Relaxed structures from a DFT study of O on C's site at the 90° Shockley partial in C (Fd-3m)

They can include metastable forms and reference structures, such as a clean host or a free molecule. Learned potentials proposed many of the starting structures, and made any amorphous part.

The defect in the perfect supercell (C575O, charge -2), relaxed in r2SCAN:
576
Lattice="13.0796 -12.3316 0 13.0796 12.3316 0 0 0 10.0687" pbc="T T T"
C 13.079 -10.789 0
C 14.531 -10.277 0
C 10.173 -8.732 0.001
C 14.531 -8.735 0.001
C 11.626 -8.219 0
C 15.982 -8.223 0.001
C 7.266 -6.678 0
C 11.625 -6.678 0
C 15.982 -6.681 0.002
C 8.719 -6.165 0
C 13.077 -6.165 0
C 17.43 -6.167 0.003
C 8.719 -4.623 0
C 13.075 -4.624 0.001
C 17.406 -4.617 0.022
C 5.814 -4.109 0
C 10.171 -4.11 0
C 14.525 -4.11 0.002
C 5.814 -2.568 0
C 10.172 -2.57 0
C 14.53 -2.569 0.001
C 2.908 -2.054 0
C 7.266 -2.055 0
C 11.625 -2.057 0
C 15.983 -2.054 0
C 2.906 -0.514 0
C 7.266 -0.514 0
C 11.627 -0.516 0
C 15.984 -0.513 0.001
C 20.328 -0.485 0.022
C -0.001 0 0.001
C 4.359 0 0
C 8.72 -0.001 0
C 13.08 -0.002 0
C 17.437 0.002 0
C 21.797 0.009 0.003
C 4.359 1.54 0
C 8.721 1.539 0
C 13.082 1.538 0
C 17.438 1.544 0.001
C 21.799 1.546 0.002
C 10.177 2.048 0.001
C 5.813 2.055 0
C 14.535 2.054 0
C 18.89 2.063 0.002
C 23.253 2.06 0.001
C 10.181 3.584 0.002
C 14.536 3.595 0
C 18.891 3.601 0.001
C 11.634 4.102 0.002
C 15.988 4.111 0
C 20.345 4.113 0
C 11.64 5.643 0.002
C 15.99 5.652 0
C 8.752 6.121 0.012
C 13.09 6.162 0.002
C 17.442 6.168 0
C 13.094 7.705 0.002
C 17.442 7.709 0
C 10.226 8.206 0.012
C 14.541 8.22 0.001
C 14.535 9.763 0
C 19.619 -4.623 1.23
C 21.075 -4.112 1.198
C 21.071 -2.569 1.23
C 12.352 -10.276 1.259
C 12.352 -8.735 1.259
C 16.712 -8.734 1.258
C 9.445 -8.219 1.259
C 13.804 -8.221 1.259
C 9.445 -6.678 1.259
C 13.803 -6.68 1.26
C 18.165 -6.679 1.257
C 6.54 -6.164 1.258
C 10.898 -6.165 1.259
C 15.253 -6.166 1.261
C 6.54 -4.623 1.258
C 10.897 -4.624 1.259
C 15.244 -4.622 1.268
C 7.992 -4.109 1.258
C 12.348 -4.111 1.259
C 16.685 -4.111 1.268
C 3.635 -2.568 1.259
C 7.993 -2.569 1.258
C 12.351 -2.57 1.259
C 16.707 -2.568 1.26
C 5.087 -2.054 1.258
C 9.445 -2.056 1.258
C 13.804 -2.056 1.259
C 18.166 -2.055 1.251
C 22.523 -2.06 1.25
C 0.728 -0.513 1.259
C 5.087 -0.513 1.258
C 9.446 -0.515 1.259
C 13.806 -0.515 1.259
C 18.163 -0.509 1.26
C 22.524 -0.513 1.257
C 2.18 0.001 1.259
C 6.54 0 1.259
C 10.9 -0.003 1.259
C 15.259 0 1.259
C 19.611 0.026 1.268
C 23.977 0 1.258
C 2.18 1.542 1.259
C 6.54 1.541 1.258
C 10.902 1.536 1.26
C 15.26 1.541 1.259
C 23.978 1.542 1.258
C 19.612 1.556 1.268
C 3.633 2.056 1.259
C 7.994 2.054 1.258
C 12.356 2.051 1.259
C 16.713 2.057 1.259
C 21.071 2.061 1.261
C 7.994 3.595 1.258
C 12.358 3.591 1.26
C 16.714 3.598 1.259
C 21.072 3.6 1.26
C 5.086 4.112 1.258
C 9.455 4.095 1.265
C 13.811 4.108 1.26
C 18.166 4.115 1.26
C 9.462 5.626 1.267
C 13.813 5.65 1.26
C 18.167 5.655 1.259
C 6.543 6.17 1.25
C 10.915 6.155 1.263
C 15.265 6.166 1.26
C 10.93 7.702 1.267
C 15.266 7.708 1.26
C 12.37 8.218 1.265
C 16.716 8.223 1.259
C 12.355 9.763 1.258
C 13.808 10.277 1.259
C 13.079 -10.79 2.517
C 14.532 -10.276 2.517
C 10.172 -8.734 2.517
C 14.532 -8.735 2.517
C 11.624 -8.221 2.517
C 15.985 -8.22 2.517
C 7.266 -6.677 2.517
C 11.624 -6.68 2.518
C 15.985 -6.679 2.517
C 8.719 -6.164 2.517
C 13.075 -6.166 2.518
C 17.44 -6.165 2.515
C 8.718 -4.623 2.517
C 13.072 -4.624 2.52
C 17.435 -4.623 2.515
C 5.814 -4.109 2.517
C 10.17 -4.11 2.517
C 14.521 -4.112 2.521
C 18.897 -4.111 2.506
C 5.814 -2.568 2.517
C 10.171 -2.57 2.517
C 14.529 -2.569 2.519
C 18.893 -2.569 2.511
C 23.251 -2.57 2.513
C 2.908 -2.054 2.517
C 7.266 -2.055 2.517
C 11.624 -2.057 2.517
C 15.984 -2.055 2.518
C 20.348 -2.059 2.506
C 2.907 -0.513 2.517
C 7.266 -0.514 2.517
C 11.626 -0.517 2.517
C 15.984 -0.513 2.519
C 20.343 -0.51 2.515
C 24.705 -0.514 2.517
C -0.001 0 2.517
C 4.36 0.001 2.517
C 8.72 -0.001 2.517
C 13.08 -0.002 2.517
C 17.438 0.001 2.518
C 21.798 -0.001 2.515
C 4.36 1.542 2.517
C 8.72 1.539 2.517
C 13.081 1.538 2.517
C 17.438 1.545 2.519
C 21.798 1.543 2.517
C 10.176 2.049 2.519
C 5.814 2.056 2.517
C 14.534 2.054 2.517
C 18.89 2.066 2.521
C 23.251 2.056 2.517
C 5.814 3.598 2.516
C 10.178 3.587 2.52
C 14.536 3.595 2.517
C 18.89 3.604 2.52
C 7.268 4.111 2.516
C 11.632 4.104 2.519
C 15.988 4.112 2.517
C 20.345 4.115 2.518
C 11.635 5.646 2.519
C 7.267 5.654 2.513
C 15.99 5.653 2.517
C 8.725 6.161 2.513
C 13.088 6.163 2.519
C 17.442 6.169 2.517
C 8.723 7.705 2.495
C 13.091 7.707 2.52
C 17.442 7.71 2.517
C 10.179 8.218 2.513
C 14.54 8.221 2.519
C 14.536 9.763 2.518
C 11.626 10.275 2.516
C 12.351 -10.277 3.776
C 12.351 -8.735 3.776
C 16.713 -8.734 3.776
C 9.445 -8.22 3.776
C 13.805 -8.221 3.776
C 9.445 -6.679 3.776
C 13.804 -6.68 3.776
C 18.167 -6.678 3.776
C 6.54 -6.163 3.776
C 10.896 -6.166 3.776
C 15.257 -6.166 3.776
C 6.54 -4.622 3.776
C 10.895 -4.624 3.776
C 15.254 -4.625 3.776
C 19.619 -4.622 3.776
C 7.992 -4.109 3.776
C 12.344 -4.112 3.776
C 16.713 -4.112 3.776
C 21.073 -4.111 3.776
C 3.635 -2.567 3.776
C 7.993 -2.569 3.776
C 12.349 -2.57 3.776
C 16.713 -2.569 3.776
C 21.07 -2.569 3.776
C 5.088 -2.054 3.776
C 9.445 -2.056 3.776
C 13.803 -2.056 3.776
C 18.168 -2.057 3.776
C 22.525 -2.058 3.776
C 0.727 -0.513 3.776
C 5.087 -0.513 3.776
C 9.446 -0.516 3.776
C 13.805 -0.515 3.776
C 18.166 -0.514 3.776
C 22.524 -0.515 3.776
C 2.18 0.001 3.776
C 6.54 0 3.776
C 10.9 -0.004 3.776
C 15.258 0 3.776
C 19.62 0 3.776
C 23.978 -0.001 3.776
C 2.18 1.542 3.776
C 6.54 1.542 3.776
C 10.902 1.535 3.776
C 15.259 1.541 3.776
C 19.618 1.546 3.776
C 23.978 1.541 3.776
C 3.633 2.056 3.776
C 7.994 2.055 3.776
C 12.356 2.051 3.776
C 16.712 2.058 3.776
C 21.072 2.057 3.776
C 7.994 3.596 3.776
C 12.358 3.591 3.776
C 16.713 3.599 3.776
C 21.072 3.599 3.776
C 5.087 4.112 3.776
C 9.449 4.106 3.776
C 13.811 4.108 3.776
C 18.165 4.119 3.776
C 9.449 5.651 3.776
C 13.813 5.65 3.776
C 18.166 5.657 3.776
C 6.543 6.167 3.776
C 10.904 6.163 3.776
C 15.265 6.166 3.776
C 10.902 7.705 3.776
C 15.267 7.708 3.776
C 12.358 8.22 3.776
C 16.717 8.223 3.776
C 12.354 9.762 3.776
C 13.807 10.277 3.776
C 13.079 -10.79 5.034
C 14.532 -10.276 5.034
C 10.172 -8.734 5.034
C 14.532 -8.735 5.034
C 11.624 -8.221 5.034
C 15.985 -8.22 5.034
C 7.266 -6.677 5.034
C 11.624 -6.68 5.034
C 15.985 -6.679 5.034
C 8.719 -6.164 5.034
C 13.075 -6.166 5.033
C 17.44 -6.165 5.036
C 8.718 -4.623 5.034
C 13.072 -4.624 5.031
C 17.435 -4.623 5.036
C 5.814 -4.109 5.034
C 10.17 -4.11 5.034
C 14.521 -4.112 5.03
C 18.897 -4.111 5.045
C 5.814 -2.568 5.034
C 10.171 -2.57 5.034
C 14.529 -2.569 5.032
C 18.893 -2.569 5.04
C 23.251 -2.57 5.038
C 2.908 -2.054 5.034
C 7.266 -2.055 5.034
C 11.624 -2.057 5.034
C 15.984 -2.055 5.034
C 20.348 -2.059 5.045
C 2.907 -0.513 5.034
C 7.266 -0.514 5.034
C 11.626 -0.517 5.034
C 15.984 -0.513 5.033
C 20.343 -0.51 5.037
C 24.705 -0.514 5.035
C 0 0 5.034
C 4.36 0.001 5.034
C 8.72 -0.001 5.034
C 13.08 -0.002 5.034
C 17.438 0.001 5.034
C 21.798 -0.001 5.036
C 4.36 1.542 5.034
C 8.721 1.539 5.034
C 13.081 1.538 5.034
C 17.438 1.545 5.033
C 21.798 1.543 5.034
C 10.176 2.049 5.032
C 5.814 2.056 5.034
C 14.534 2.054 5.034
C 18.89 2.066 5.031
C 23.251 2.056 5.034
C 5.814 3.597 5.035
C 10.178 3.587 5.031
C 14.536 3.595 5.034
C 18.89 3.604 5.031
C 7.268 4.111 5.035
C 11.632 4.104 5.032
C 15.988 4.112 5.034
C 20.345 4.115 5.033
C 11.635 5.646 5.032
C 7.267 5.654 5.038
C 15.99 5.653 5.034
C 8.725 6.161 5.038
C 13.088 6.163 5.032
C 17.442 6.169 5.034
C 13.091 7.707 5.031
C 17.442 7.71 5.034
C 10.179 8.218 5.038
C 14.54 8.221 5.032
C 14.535 9.763 5.034
C 11.626 10.275 5.035
C 8.723 7.705 5.057
C 12.352 -10.276 6.293
C 12.352 -8.735 6.292
C 16.712 -8.735 6.293
C 9.445 -8.219 6.292
C 13.804 -8.221 6.292
C 9.445 -6.678 6.293
C 13.803 -6.68 6.291
C 18.165 -6.679 6.294
C 6.54 -6.164 6.293
C 10.898 -6.165 6.293
C 15.253 -6.166 6.29
C 6.54 -4.623 6.293
C 10.897 -4.624 6.292
C 15.243 -4.623 6.283
C 19.619 -4.623 6.321
C 7.992 -4.11 6.293
C 12.348 -4.111 6.292
C 16.685 -4.111 6.283
C 3.635 -2.568 6.293
C 7.993 -2.569 6.293
C 12.351 -2.57 6.292
C 16.707 -2.568 6.291
C 21.071 -2.569 6.321
C 5.087 -2.054 6.293
C 9.445 -2.056 6.293
C 13.804 -2.056 6.292
C 18.166 -2.055 6.3
C 22.523 -2.06 6.301
C 0.728 -0.513 6.293
C 5.087 -0.513 6.293
C 9.446 -0.515 6.293
C 13.806 -0.515 6.292
C 18.163 -0.509 6.291
C 22.524 -0.513 6.294
C 2.18 0 6.292
C 6.54 0 6.293
C 10.9 -0.003 6.292
C 15.259 0 6.292
C 19.611 0.026 6.283
C 23.977 0 6.293
C 2.18 1.542 6.293
C 6.54 1.54 6.293
C 10.902 1.536 6.292
C 15.26 1.541 6.292
C 23.978 1.542 6.293
C 19.612 1.556 6.283
C 3.633 2.056 6.293
C 7.994 2.054 6.293
C 12.356 2.051 6.292
C 16.713 2.057 6.292
C 21.071 2.061 6.29
C 7.994 3.595 6.294
C 12.358 3.591 6.291
C 16.714 3.598 6.292
C 21.072 3.6 6.292
C 5.086 4.112 6.293
C 9.455 4.095 6.286
C 13.811 4.108 6.292
C 18.166 4.115 6.292
C 9.462 5.626 6.284
C 13.813 5.65 6.291
C 18.167 5.655 6.293
C 6.544 6.17 6.301
C 10.915 6.155 6.288
C 15.265 6.166 6.292
C 10.93 7.702 6.284
C 15.266 7.708 6.292
C 12.37 8.218 6.287
C 16.716 8.223 6.292
C 12.355 9.762 6.294
C 13.808 10.277 6.293
C 21.075 -4.112 6.353
C 15.982 -6.681 7.549
C 17.43 -6.167 7.548
C 17.406 -4.617 7.529
C 14.525 -4.11 7.549
C 20.328 -0.485 7.529
C 21.797 0.009 7.548
C 21.799 1.546 7.549
C 18.89 2.063 7.55
C 10.181 3.584 7.549
C 11.634 4.103 7.55
C 11.64 5.643 7.55
C 8.752 6.121 7.539
C 13.09 6.162 7.55
C 13.094 7.705 7.549
C 10.226 8.206 7.539
C 13.079 -10.789 7.551
C 14.531 -10.277 7.551
C 10.173 -8.732 7.551
C 14.531 -8.735 7.551
C 11.626 -8.219 7.551
C 15.982 -8.223 7.551
C 7.266 -6.678 7.551
C 11.625 -6.678 7.551
C 8.719 -6.165 7.551
C 13.077 -6.165 7.551
C 8.719 -4.624 7.551
C 13.075 -4.624 7.55
C 5.814 -4.109 7.551
C 10.171 -4.11 7.551
C 18.86 -4.121 7.574
C 5.814 -2.568 7.551
C 10.172 -2.57 7.551
C 14.53 -2.569 7.55
C 18.893 -2.569 7.56
C 23.247 -2.575 7.558
C 2.907 -2.055 7.551
C 7.266 -2.055 7.551
C 11.625 -2.057 7.551
C 15.983 -2.054 7.551
C 20.345 -2.021 7.574
C 2.906 -0.514 7.551
C 7.266 -0.514 7.551
C 11.627 -0.516 7.551
C 15.984 -0.513 7.551
C 24.706 -0.51 7.553
C -0.001 0 7.551
C 4.359 0 7.551
C 8.72 -0.001 7.551
C 13.08 -0.002 7.551
C 17.438 0.002 7.552
C 4.358 1.54 7.551
C 8.721 1.539 7.551
C 13.082 1.538 7.551
C 17.438 1.544 7.55
C 10.177 2.048 7.55
C 5.813 2.055 7.551
C 14.535 2.054 7.551
C 23.253 2.06 7.551
C 5.81 3.595 7.553
C 14.536 3.595 7.551
C 18.891 3.601 7.551
C 7.266 4.115 7.554
C 15.988 4.111 7.551
C 20.345 4.113 7.551
C 7.271 5.659 7.558
C 15.99 5.652 7.551
C 17.442 6.168 7.551
C 8.834 7.627 7.571
C 17.442 7.709 7.551
C 14.541 8.22 7.55
C 14.535 9.763 7.551
C 11.622 10.275 7.554
C 12.355 -10.268 8.81
C 12.355 -8.73 8.81
C 16.705 -8.747 8.81
C 9.446 -8.219 8.81
C 13.806 -8.218 8.81
C 9.446 -6.678 8.81
C 13.805 -6.678 8.81
C 18.154 -6.705 8.81
C 6.54 -6.164 8.81
C 10.898 -6.165 8.81
C 15.257 -6.164 8.81
C 19.581 -6.148 8.81
C 19.342 -4.703 8.81
C 6.54 -4.623 8.81
C 10.898 -4.624 8.81
C 15.252 -4.621 8.81
O 21.435 -4.367 8.81
C 7.993 -4.11 8.81
C 12.349 -4.111 8.81
C 16.697 -4.107 8.81
C 3.634 -2.568 8.81
C 7.993 -2.569 8.81
C 12.351 -2.57 8.81
C 16.706 -2.566 8.81
C 21.054 -2.281 8.81
C 5.087 -2.054 8.81
C 9.446 -2.056 8.81
C 13.804 -2.056 8.81
C 18.166 -2.055 8.81
C 22.496 -2.025 8.81
C 0.726 -0.515 8.81
C 5.087 -0.513 8.81
C 9.446 -0.515 8.81
C 13.806 -0.515 8.81
C 18.161 -0.509 8.81
C 22.545 -0.494 8.81
C 2.177 -0.002 8.81
C 6.54 0 8.81
C 10.901 -0.003 8.81
C 15.259 0 8.81
C 19.611 0.014 8.81
C 23.989 0.022 8.81
C 2.177 1.538 8.81
C 6.54 1.541 8.81
C 10.902 1.536 8.81
C 15.26 1.541 8.81
C 19.614 1.548 8.81
C 23.988 1.553 8.81
C 3.626 2.05 8.81
C 7.994 2.054 8.81
C 12.356 2.051 8.81
C 16.713 2.057 8.81
C 21.071 2.058 8.81
C 7.995 3.595 8.81
C 12.359 3.591 8.81
C 16.714 3.598 8.81
C 21.072 3.599 8.81
C 5.069 4.094 8.81
C 9.458 4.092 8.81
C 13.811 4.108 8.81
C 18.166 4.114 8.81
C 9.47 5.618 8.81
C 13.814 5.649 8.81
C 18.167 5.654 8.81
C 10.922 6.15 8.81
C 15.265 6.165 8.81
C 10.939 7.696 8.81
C 15.266 7.707 8.81
C 12.374 8.216 8.81
C 16.716 8.222 8.81
C 12.355 9.762 8.81
C 13.807 10.276 8.81
C 18.86 -4.121 10.046
C 20.345 -2.021 10.045
C 8.834 7.627 10.049
C 18.893 -2.569 10.06
C 23.247 -2.576 10.062
C 24.706 -0.51 10.067
C 5.81 3.595 10.067
C 7.266 4.115 10.066
C 7.271 5.659 10.062
C 11.622 10.275 10.066
